Computed properties of MgAuGaSe3 (Cm)

MgAuGaSe3 was modelled from MgAgGaSe3 (Cm; itself a constructed crystal) by replacing Ag by Au.

Our DFT code relaxed the cell in r2SCAN, with our DFT code's soft PAW datasets, plane waves to 500 eV, Gaussian smearing of 0.1 eV. That geometry also served for the hybrid HSE06 (our DFT code). A copy was also relaxed with PBEsol (VASP).

Computing times, on virtual CPUs of a shared AMD EPYC server
Method | k-points | One run
r2SCAN (our DFT code) | 9×7×9 | 3.8 min on 1 CPU
PBEsol (VASP) | 9×7×9 | not given
rMS-RPBEl (VASP) | 9×7×9 | not given
HSE06 (our DFT code) | 5×4×5 | 99 s on 2 CPUs
HISS (our DFT code) | 5×4×5 | 1.8 min on 2 CPUs
One run is the wall time to compute the 6-atom cell from scratch, at fixed geometry with those k-points, plus any analysis of its bands, orbitals and charges, which differs between methods.

The density of states is a broadened average over interpolated bands, and can be 20% or more from the value at the Fermi level itself.

The crystal is monoclinic (Cm). Its primitive cell in POSCAR format:
MgAuGaSe3
1.0
0 4.1068 0
-2.5762 0 5.449
6.8082 -2.0534 -0.0937
Mg Ga Se Au
1 1 3 1
Direct
0.6829 0.6952 0.3659
0.344 0.3135 0.688
0.8355 0.5435 0.671
0.5096 0.2754 0.0192
0.1781 0.9401 0.3562
0.9721 0.9865 0.9441

At 0 K, PBEsol finds almost no stiffness against one strain.

Band gap (eV): r2SCAN gives 0.22, HSE06 gives 0.71, PBEsol gives 0.00
Formation energy (eV/atom): r2SCAN gives −0.718, PBEsol gives −0.573
Volume per atom (Å³): r2SCAN gives 25.23, PBEsol gives 24.82
Density of states at E_F (states/eV per atom): PBEsol gives 0.04
Highest phonon at Γ (cm⁻¹): PBEsol gives 290

The hybrid HISS in our DFT code disagrees on the band gap, giving 1.05 eV. Local-orbital PBEsol in the program CP2K has no result, as its relaxation didn't settle in 14 steps. r2SCAN+SOC in our DFT code has no result, as its electronic state failed the program's own checks.